Relaxed structures from a DFT study of these cases, among others:
- the reaction AlBr* + F* + HBr(g) → AlBr2* + HF(g) at a top Al atom (originally bonded to 3 F and 3 O) on fluorinated α-Al2O3(0001), with 10.2 F per nm²
- the reaction AlBr2* + F* → Al vacancy + AlFBr2(g) at a top Al atom (originally bonded to 3 F and 3 O) on fluorinated α-Al2O3(0001), with 10.2 F per nm²
- the reaction Al* + 3 F* → Al vacancy + AlF3(g) at a top Al atom (originally bonded to 3 F and 3 O) on fluorinated α-Al2O3(0001), with 10.2 F per nm²
- the reaction Al* + 3 F* + 2 HBr(g) → Al vacancy + AlFBr2(g) + 2 HF(g) at a top Al atom (originally bonded to 3 F and 3 O) on fluorinated α-Al2O3(0001), with 10.2 F per nm²
- gaseous AlFBr2
- the reaction AlBr* + F* + SiBr4(g) → AlBr2* + SiFBr3(g) at a top Al atom (originally bonded to 3 F and 3 O) on fluorinated α-Al2O3(0001), with 10.2 F per nm²
- the reaction Al* + 3 F* + 2 SiBr4(g) → Al vacancy + AlFBr2(g) + 2 SiFBr3(g) at a top Al atom (originally bonded to 3 F and 3 O) on fluorinated α-Al2O3(0001), with 10.2 F per nm²
- a top Al atom (originally bonded to 3 F and 3 O) carrying 1 Br (the surface has 1 F fewer) on fluorinated α-Al2O3(0001), with 10.2 F per nm²

They can include metastable forms and reference structures, such as a clean host or a free molecule. Learned potentials proposed many of the starting structures, and made any amorphous part.

A slab (Al56Br2F26O70), relaxed in r2SCAN+rVV10 with the first 42 atoms held:
154
Lattice="12.5758 0 0 -6.2879 10.891 0 0 0 30" pbc="T T F"
F 8.126 1.446 6.001
F 3.639 3.002 6.001
F -0.848 4.56 6
F 7.23 6.113 6.001
F 2.74 7.672 6
F -1.755 9.225 6
F 6.331 10.783 6
Al 0.031 0.167 7.603
Al 8.114 1.724 7.604
Al 3.624 3.28 7.603
Al -0.867 4.836 7.604
Al 7.217 6.391 7.604
Al 2.726 7.947 7.604
Al -1.766 9.503 7.603
F 8.436 0.029 8.319
F 3.944 1.584 8.319
F -0.547 3.14 8.318
F 7.538 4.697 8.318
F 3.046 6.253 8.318
F -1.445 7.808 8.318
F 6.639 9.364 8.318
O 11.106 0.622 8.385
O 1.325 1.072 8.357
O 6.614 2.178 8.385
O 9.409 2.628 8.357
O 2.123 3.734 8.385
O 4.918 4.184 8.357
O -2.368 5.29 8.385
O 0.427 5.74 8.357
O 5.716 6.846 8.385
O -4.065 7.295 8.357
O 1.225 8.402 8.385
O 4.02 8.852 8.357
O -3.267 9.957 8.384
O -0.472 10.407 8.357
Al 5.508 1.033 9.221
Al 1.017 2.589 9.221
Al 9.102 4.145 9.221
Al 4.61 5.701 9.221
Al 0.118 7.257 9.221
Al -4.372 8.813 9.221
Al 3.712 10.369 9.221
Al 2.662 0.47 9.546
Al 10.747 2.024 9.54
Al 6.251 3.578 9.548
Al 1.765 5.136 9.544
Al -2.725 6.695 9.537
Al 5.357 8.251 9.539
Al 0.866 9.807 9.543
O 4.285 0.117 10.477
O 6.81 0.529 10.492
O 9.609 0.899 10.464
O -0.202 1.665 10.465
O 2.327 2.078 10.501
O 5.113 2.456 10.484
O 7.878 3.219 10.469
O 10.406 3.635 10.484
O 0.63 4.009 10.466
O 3.395 4.774 10.478
O 5.913 5.191 10.491
O 8.715 5.567 10.458
O -1.1 6.332 10.463
O 1.424 6.748 10.483
O 4.22 7.123 10.46
O 6.985 7.892 10.46
O -3.067 8.306 10.483
O -0.273 8.679 10.463
O 2.49 9.447 10.464
O 5.016 9.861 10.484
O -4.764 10.235 10.464
Al 0.012 0.009 11.294
Al 8.102 1.564 11.3
Al 3.605 3.124 11.324
Al -0.882 4.674 11.29
Al 7.205 6.238 11.281
Al 2.711 7.79 11.287
Al -1.783 9.346 11.289
Al 5.37 1.029 11.846
Al 0.885 2.577 11.826
Al 8.975 4.138 11.81
Al 4.481 5.702 11.822
Al -0.017 7.251 11.814
Al -4.51 8.816 11.817
Al 3.574 10.367 11.817
O 8.346 0.142 12.647
O 11.145 0.515 12.621
O 1.098 0.922 12.648
O 9.178 2.483 12.639
O -0.63 3.245 12.649
O 2.172 3.623 12.631
O 7.472 4.827 12.626
O -2.32 5.175 12.619
O 0.201 5.592 12.637
O 2.966 6.37 12.634
O 5.766 6.752 12.612
O 8.29 7.159 12.637
O -1.531 7.907 12.641
O 1.27 8.292 12.615
O 3.792 8.713 12.639
O 6.552 9.476 12.646
O -3.224 9.849 12.626
O -0.7 10.251 12.647
O 3.889 1.703 12.734
O 6.643 2.077 12.654
O 4.702 4.036 12.684
Al 6.357 3.724 13.545
Al 2.732 0.555 13.621
Al 10.792 2.122 13.57
Al 1.821 5.252 13.555
Al -2.663 6.776 13.572
Al 5.413 8.356 13.577
Al 0.934 9.891 13.562
Al 12.45 0.009 13.884
Al 7.926 1.549 13.911
Al 3.434 3.119 13.95
Al -1.017 4.663 13.884
Al 7.081 6.265 13.869
Al 2.576 7.784 13.88
Al -1.928 9.307 13.872
O 6.851 0.374 14.739
O 2.293 1.966 14.723
O 7.67 3.1 14.729
O 10.446 3.53 14.729
O 3.136 4.683 14.736
O 5.974 5.129 14.697
O -1.328 6.177 14.749
O 1.455 6.652 14.707
O -3.033 8.173 14.724
O 5.051 9.761 14.727
F 9.506 1.013 14.804
O -0.462 1.513 14.762
F 0.53 4.122 14.813
F 8.637 5.684 14.786
F 4.148 7.247 14.778
O 6.763 7.764 14.754
F -0.358 8.752 14.802
O 2.272 9.293 14.752
F -4.847 10.347 14.802
O -2.231 10.789 14.787
Al 0.814 2.427 15.526
Al 8.952 3.995 15.506
Al 4.465 5.547 15.491
Al -0.034 7.065 15.524
Al -4.516 8.655 15.517
Al 3.551 10.21 15.513
Al 5.425 0.408 15.784
Br 4.938 2.688 16.07
F 0.817 2.687 17.132
F 8.902 4.247 17.113
F 4.452 5.864 17.089
F -0.018 7.158 17.146
F -4.531 8.929 17.121
F 3.535 10.49 17.116
Br -0.647 10.345 17.78

A slab (Al56Br2F26O70), relaxed in r2SCAN+rVV10 with the first 42 atoms held:
154
Lattice="12.5758 0 0 -6.2879 10.891 0 0 0 30" pbc="T T F"
F 8.126 1.446 6.001
F 3.639 3.002 6.001
F -0.848 4.56 6
F 7.23 6.113 6.001
F 2.74 7.672 6
F -1.755 9.225 6
F 6.331 10.783 6
Al 0.031 0.167 7.603
Al 8.114 1.724 7.604
Al 3.624 3.28 7.603
Al -0.867 4.836 7.604
Al 7.217 6.391 7.604
Al 2.726 7.947 7.604
Al -1.766 9.503 7.603
F 8.436 0.029 8.319
F 3.944 1.584 8.319
F -0.547 3.14 8.318
F 7.538 4.697 8.318
F 3.046 6.253 8.318
F -1.445 7.808 8.318
F 6.639 9.364 8.318
O 11.106 0.622 8.385
O 1.325 1.072 8.357
O 6.614 2.178 8.385
O 9.409 2.628 8.357
O 2.123 3.734 8.385
O 4.918 4.184 8.357
O -2.368 5.29 8.385
O 0.427 5.74 8.357
O 5.716 6.846 8.385
O -4.065 7.295 8.357
O 1.225 8.402 8.385
O 4.02 8.852 8.357
O -3.267 9.957 8.384
O -0.472 10.407 8.357
Al 5.508 1.033 9.221
Al 1.017 2.589 9.221
Al 9.102 4.145 9.221
Al 4.61 5.701 9.221
Al 0.118 7.257 9.221
Al -4.372 8.813 9.221
Al 3.712 10.369 9.221
Al 2.663 0.469 9.544
Al 10.749 2.027 9.538
Al 6.255 3.583 9.54
Al 1.764 5.139 9.542
Al -2.728 6.694 9.546
Al 5.358 8.248 9.541
Al 0.861 9.802 9.547
O 4.293 0.105 10.479
O 6.811 0.523 10.491
O 9.613 0.9 10.459
O -0.202 1.663 10.464
O 2.322 2.08 10.483
O 5.118 2.455 10.46
O 7.883 3.224 10.46
O 10.407 3.638 10.482
O 0.625 4.011 10.462
O 3.388 4.78 10.462
O 5.914 5.194 10.483
O 8.71 5.567 10.464
O -1.105 6.341 10.476
O 1.421 6.753 10.492
O 4.22 7.123 10.463
O 6.985 7.889 10.466
O -3.062 8.302 10.502
O -0.276 8.68 10.484
O 2.489 9.443 10.469
O 5.017 9.859 10.485
O -4.759 10.232 10.467
Al 0.017 0.006 11.292
Al 8.102 1.571 11.283
Al 3.609 3.123 11.286
Al -0.886 4.679 11.288
Al 7.199 6.233 11.295
Al 2.713 7.787 11.299
Al -1.784 9.346 11.324
Al 5.378 1.033 11.823
Al 0.881 2.583 11.814
Al 8.963 4.147 11.817
Al 4.474 5.7 11.816
Al -0.019 7.252 11.844
Al -4.505 8.801 11.827
Al 3.587 10.362 11.81
O 8.37 0.159 12.629
O 11.154 0.508 12.622
O 1.099 0.925 12.64
O 3.861 1.7 12.632
O 6.665 2.081 12.611
O 9.187 2.49 12.638
O -0.633 3.239 12.641
O 2.168 3.625 12.614
O 4.69 4.046 12.634
O 7.45 4.808 12.645
O -2.326 5.18 12.622
O 0.198 5.585 12.644
O 2.958 6.366 12.644
O 5.756 6.74 12.622
O 8.285 7.146 12.649
O 3.789 8.708 12.64
O -3.217 9.848 12.634
O -1.499 7.927 12.734
O 1.254 8.301 12.653
O 6.557 9.469 12.652
O -0.688 10.257 12.686
Al 0.969 9.947 13.544
Al 2.721 0.585 13.561
Al 10.81 2.109 13.574
Al 6.309 3.687 13.575
Al 1.833 5.224 13.56
Al -2.659 6.778 13.618
Al 5.403 8.346 13.574
Al 7.974 1.594 13.872
Al 3.474 3.116 13.877
Al -1.033 4.638 13.868
Al 7.06 6.232 13.885
Al 2.541 7.773 13.908
Al -1.954 9.344 13.949
Al 6.17 10.89 13.888
O 4.046 0.015 14.742
O 6.864 0.456 14.703
O 2.354 1.986 14.712
F 5.053 2.579 14.748
O 10.439 3.506 14.723
O 3.171 4.625 14.749
O 5.949 5.093 14.726
O 1.47 6.599 14.734
O -3.091 8.19 14.725
O 2.278 9.322 14.73
O 5.056 9.756 14.732
F 9.532 1.017 14.79
O -0.426 1.514 14.754
O 7.659 3.095 14.753
F 0.538 4.101 14.8
F 8.625 5.678 14.801
O -1.341 6.119 14.78
F 4.12 7.237 14.802
O 6.728 7.737 14.765
F -4.856 10.346 14.812
Al 5.364 0.886 15.523
Al 0.864 2.415 15.525
Al 8.955 3.986 15.517
Al 4.45 5.538 15.513
Al -4.571 8.65 15.527
Al 3.559 10.219 15.506
Al 0.035 6.626 15.756
Br -0.449 8.88 16.115
F 0.871 2.589 17.14
F 8.933 4.264 17.12
F 4.434 5.818 17.116
F -4.561 8.922 17.132
F 3.504 10.472 17.113
F 0.203 5.822 17.169
Br 5.316 1.395 17.681

A slab (Al56Br2F26O70), relaxed in r2SCAN+rVV10 with the first 42 atoms held:
154
Lattice="12.5758 0 0 -6.2879 10.891 0 0 0 30" pbc="T T F"
F 8.126 1.446 6.001
F 3.639 3.002 6.001
F -0.848 4.56 6
F 7.23 6.113 6.001
F 2.74 7.672 6
F -1.755 9.225 6
F 6.331 10.783 6
Al 0.031 0.167 7.603
Al 8.114 1.724 7.604
Al 3.624 3.28 7.603
Al -0.867 4.836 7.604
Al 7.217 6.391 7.604
Al 2.726 7.947 7.604
Al -1.766 9.503 7.603
F 8.436 0.029 8.319
F 3.944 1.584 8.319
F -0.547 3.14 8.318
F 7.538 4.697 8.318
F 3.046 6.253 8.318
F -1.445 7.808 8.318
F 6.639 9.364 8.318
O 11.106 0.622 8.385
O 1.325 1.072 8.357
O 6.614 2.178 8.385
O 9.409 2.628 8.357
O 2.123 3.734 8.385
O 4.918 4.184 8.357
O -2.368 5.29 8.385
O 0.427 5.74 8.357
O 5.716 6.846 8.385
O -4.065 7.295 8.357
O 1.225 8.402 8.385
O 4.02 8.852 8.357
O -3.267 9.957 8.384
O -0.472 10.407 8.357
Al 5.508 1.033 9.221
Al 1.017 2.589 9.221
Al 9.102 4.145 9.221
Al 4.61 5.701 9.221
Al 0.118 7.257 9.221
Al -4.372 8.813 9.221
Al 3.712 10.369 9.221
Al 2.67 0.477 9.543
Al 10.749 2.029 9.536
Al 1.77 5.134 9.545
Al -2.728 6.694 9.539
Al 5.359 8.246 9.537
Al 0.867 9.808 9.539
Al 6.246 3.58 9.552
O 4.299 0.11 10.473
O 6.818 0.518 10.493
O 9.609 0.905 10.469
O -0.207 1.674 10.455
O 2.325 2.086 10.489
O 5.121 2.451 10.486
O 7.879 3.227 10.47
O 10.408 3.648 10.49
O 0.629 4.013 10.473
O 3.386 4.779 10.465
O 5.92 5.193 10.477
O 8.715 5.57 10.478
O -1.111 6.336 10.468
O 1.42 6.754 10.484
O 4.221 7.122 10.464
O 6.992 7.885 10.462
O -3.063 8.303 10.487
O -0.269 8.686 10.472
O 2.495 9.442 10.466
O 5.019 9.859 10.474
O -4.752 10.236 10.457
Al 0.027 0.016 11.266
Al 8.083 1.571 11.296
Al 3.602 3.124 11.343
Al -0.878 4.682 11.291
Al 7.188 6.229 11.296
Al 2.713 7.775 11.295
Al -1.784 9.355 11.288
Al 0.905 2.601 11.832
Al 8.95 4.172 11.817
Al 4.46 5.687 11.824
Al -0.002 7.254 11.81
Al -4.484 8.803 11.813
Al 3.589 10.346 11.79
Al 5.368 1.053 11.864
O 11.18 0.484 12.587
O 1.075 0.95 12.626
O 9.201 2.522 12.629
O 4.698 4.058 12.625
O 0.192 5.61 12.62
O 5.765 6.733 12.608
O -1.5 7.929 12.649
O 1.281 8.303 12.624
O 3.796 8.7 12.635
O 6.57 9.459 12.598
O -3.192 9.854 12.612
O 8.398 0.144 12.661
O 3.85 1.671 12.681
O 6.702 2.043 12.662
O -0.634 3.232 12.663
O 2.187 3.613 12.651
O 7.455 4.805 12.686
O -2.335 5.152 12.704
O 2.953 6.359 12.661
O 8.31 7.142 12.651
O -0.673 10.29 12.708
Al 10.786 2.05 13.424
Al 5.437 8.331 13.538
Al 0.96 9.892 13.533
Al 2.651 0.551 13.603
Al 6.254 3.659 13.643
Al -2.639 6.824 13.581
Al 1.817 5.202 13.653
Al 8.066 1.597 13.912
Al -0.924 4.687 13.894
Al 7.069 6.253 13.883
Al 2.597 7.779 13.89
Al -1.884 9.347 13.879
Al 6.235 10.823 13.856
Al 3.501 3.092 13.976
F 7.007 0.399 14.712
F 5.084 2.737 14.73
F 0.584 4.286 14.73
O 1.47 6.695 14.742
O 6.783 7.79 14.706
O -3.011 8.242 14.717
O 5.054 9.724 14.662
F -2.251 10.821 14.732
O 9.652 1.172 14.847
O -0.43 1.42 14.846
O 2.411 1.96 14.793
O 7.677 3.104 14.77
O 3.192 4.661 14.776
O 5.996 5.141 14.766
O -1.332 6.198 14.774
F 4.148 7.243 14.812
F -0.334 8.839 14.82
O 2.278 9.321 14.77
O -4.841 10.515 14.843
O 10.555 3.487 14.853
F 8.641 5.694 14.927
Al 3.58 10.327 15.327
Al 8.938 4.034 15.436
Al 4.479 5.55 15.523
Al -0.034 7.118 15.511
Al -4.543 8.812 15.452
Al 1.169 1.406 15.874
Al 10.977 2.105 16.087
F -0.097 2.6 16.85
F 4.472 5.809 17.139
F -0.058 7.344 17.129
F -4.545 8.661 17.087
F 1.592 0.77 17.33
Br 10.502 0.071 17.523
Br 9.423 3.535 17.631

A slab (Al56Br2F26O70), relaxed in r2SCAN+rVV10 with the first 42 atoms held:
154
Lattice="12.5758 0 0 -6.2879 10.891 0 0 0 30" pbc="T T F"
F 8.126 1.446 6.001
F 3.639 3.002 6.001
F -0.848 4.56 6
F 7.23 6.113 6.001
F 2.74 7.672 6
F -1.755 9.225 6
F 6.331 10.783 6
Al 0.031 0.167 7.603
Al 8.114 1.724 7.604
Al 3.624 3.28 7.603
Al -0.867 4.836 7.604
Al 7.217 6.391 7.604
Al 2.726 7.947 7.604
Al -1.766 9.503 7.603
F 8.436 0.029 8.319
F 3.944 1.584 8.319
F -0.547 3.14 8.318
F 7.538 4.697 8.318
F 3.046 6.253 8.318
F -1.445 7.808 8.318
F 6.639 9.364 8.318
O 11.106 0.622 8.385
O 1.325 1.072 8.357
O 6.614 2.178 8.385
O 9.409 2.628 8.357
O 2.123 3.734 8.385
O 4.918 4.184 8.357
O -2.368 5.29 8.385
O 0.427 5.74 8.357
O 5.716 6.846 8.385
O -4.065 7.295 8.357
O 1.225 8.402 8.385
O 4.02 8.852 8.357
O -3.267 9.957 8.384
O -0.472 10.407 8.357
Al 5.508 1.033 9.221
Al 1.017 2.589 9.221
Al 9.102 4.145 9.221
Al 4.61 5.701 9.221
Al 0.118 7.257 9.221
Al -4.372 8.813 9.221
Al 3.712 10.369 9.221
Al 2.668 0.476 9.544
Al 10.751 2.028 9.537
Al 6.245 3.58 9.549
Al 1.771 5.135 9.544
Al -2.729 6.694 9.537
Al 5.359 8.247 9.54
Al 0.868 9.807 9.537
O 4.298 0.107 10.471
O 6.818 0.517 10.487
O 9.612 0.906 10.473
O -0.206 1.669 10.461
O 2.323 2.082 10.491
O 5.12 2.45 10.481
O 7.876 3.231 10.464
O 10.407 3.648 10.487
O 0.629 4.011 10.469
O 3.387 4.779 10.464
O 5.92 5.194 10.479
O 8.711 5.572 10.478
O -1.111 6.337 10.462
O 1.422 6.754 10.481
O 4.222 7.124 10.465
O 6.991 7.887 10.469
O -3.065 8.301 10.488
O -0.267 8.685 10.469
O 2.497 9.443 10.465
O 5.019 9.864 10.485
O -4.752 10.237 10.465
Al 0.03 0.016 11.287
Al 8.079 1.573 11.287
Al 3.603 3.123 11.341
Al -0.878 4.683 11.284
Al 7.184 6.231 11.303
Al 2.716 7.777 11.295
Al -1.783 9.351 11.285
Al 0.905 2.599 11.833
Al 8.945 4.177 11.81
Al 4.463 5.687 11.825
Al 0.002 7.252 11.803
Al -4.489 8.802 11.82
Al 3.593 10.351 11.797
Al 5.367 1.046 11.856
O 11.182 0.501 12.621
O 6.693 2.037 12.65
O 9.18 2.526 12.612
O 2.191 3.607 12.648
O 4.698 4.055 12.62
O 0.194 5.609 12.607
O 5.768 6.734 12.613
O -1.497 7.925 12.641
O 1.285 8.298 12.617
O 3.801 8.704 12.64
O 6.57 9.47 12.618
O -3.191 9.848 12.612
O 8.392 0.14 12.654
O 1.069 0.957 12.653
O 3.851 1.665 12.671
O -0.634 3.224 12.654
O 7.457 4.804 12.693
O -2.333 5.155 12.689
O 2.957 6.359 12.659
O 8.311 7.135 12.66
O -0.674 10.283 12.7
Al 10.751 2.079 13.418
Al 0.959 9.882 13.528
Al 2.666 0.542 13.587
Al 6.246 3.652 13.639
Al 1.821 5.2 13.646
Al -2.627 6.817 13.569
Al 5.44 8.336 13.552
Al 8.048 1.581 13.897
Al -0.918 4.684 13.882
Al 7.068 6.242 13.895
Al 2.6 7.777 13.89
Al -1.877 9.335 13.877
Al 6.223 10.847 13.901
Al 3.5 3.085 13.975
F 6.998 0.386 14.706
F 5.08 2.727 14.722
F 0.596 4.282 14.692
O 1.473 6.691 14.738
O 6.786 7.781 14.716
O -3.004 8.225 14.712
O 5.052 9.727 14.688
F -2.242 10.806 14.729
O 9.655 1.176 14.814
O 2.442 1.93 14.796
O 7.647 3.079 14.759
O 10.554 3.484 14.785
O 3.191 4.654 14.771
O 5.987 5.133 14.766
O -1.328 6.191 14.765
F 4.151 7.241 14.812
F -0.331 8.827 14.812
O 2.276 9.319 14.761
O -4.826 10.498 14.851
O -0.4 1.41 15.017
F 8.633 5.633 15.006
Al 3.566 10.333 15.336
Al 8.942 3.956 15.411
Al 4.472 5.544 15.525
Al -0.029 7.104 15.513
Al -4.529 8.787 15.458
Al 1.257 1.293 15.888
Al 10.875 2.133 16.132
F 9.398 3.159 16.881
F 4.454 5.801 17.141
F -0.058 7.347 17.128
F -4.514 8.623 17.09
F 1.635 0.652 17.352
Br -0.082 3.128 17.491
Br 10.278 0.105 17.553
